Relaxed crystal structures

In8As7P (F-43m), relaxed in HSE06+D3:
{"group": "F-43m", "cell": {"a": 11.997}, "sites": [["In", "16e", 0.1252, 0.1252, 0.1252], ["In", "16e", 0.6228, 0.6228, 0.6228], ["As", "4a", 0, 0, 0], ["As", "24g", 0.5005, 0.25, 0.25], ["P", "4b", 0.5, 0.5, 0.5]]}

In2SbP (I-42d), relaxed in HSE06+D3:
{"group": "I-42d", "cell": {"a": 6.139, "c": 12.181}, "sites": [["In", "8d", 0.2835, 0.25, 0.125], ["Sb", "4a", 0, 0, 0], ["P", "4b", 0, 0, 0.5]]}

CuIn2AsTe2 (I-4m2), relaxed in HSE06+D3:
{"group": "I-4m2", "cell": {"a": 4.318, "c": 18.282}, "sites": [["Cu", "2a", 0, 0, 0], ["In", "4e", 0, 0, 0.3307], ["As", "2c", 0, 0.5, 0.25], ["Te", "4f", 0, 0.5, 0.5746]]}

ZnInAsTe (R3m), relaxed in HSE06+D3:
{"group": "R3m", "cell": {"a": 4.265, "c": 20.931}, "sites": [["Zn", "3a", 0, 0, 0], ["In", "3a", 0, 0, 0.488], ["As", "3a", 0, 0, 0.1155], ["Te", "3a", 0, 0, 0.6223]]}

AgIn3As2Te2 (P-4m2), relaxed in HSE06+D3:
{"group": "P-4m2", "cell": {"a": 4.338, "c": 12.631}, "sites": [["Ag", "1a", 0, 0, 0], ["In", "1d", 0, 0, 0.5], ["In", "2f", 0.5, 0.5, 0.2667], ["As", "2g", 0, 0.5, 0.3832], ["Te", "2g", 0, 0.5, 0.8687]]}

In2SbP (P-4m2), relaxed in HSE06+D3:
{"group": "P-4m2", "cell": {"a": 4.331, "c": 6.15}, "sites": [["P", "1a", 0, 0, 0], ["Sb", "1c", 0.5, 0.5, 0.5], ["In", "2g", 0, 0.5, 0.2249]]}
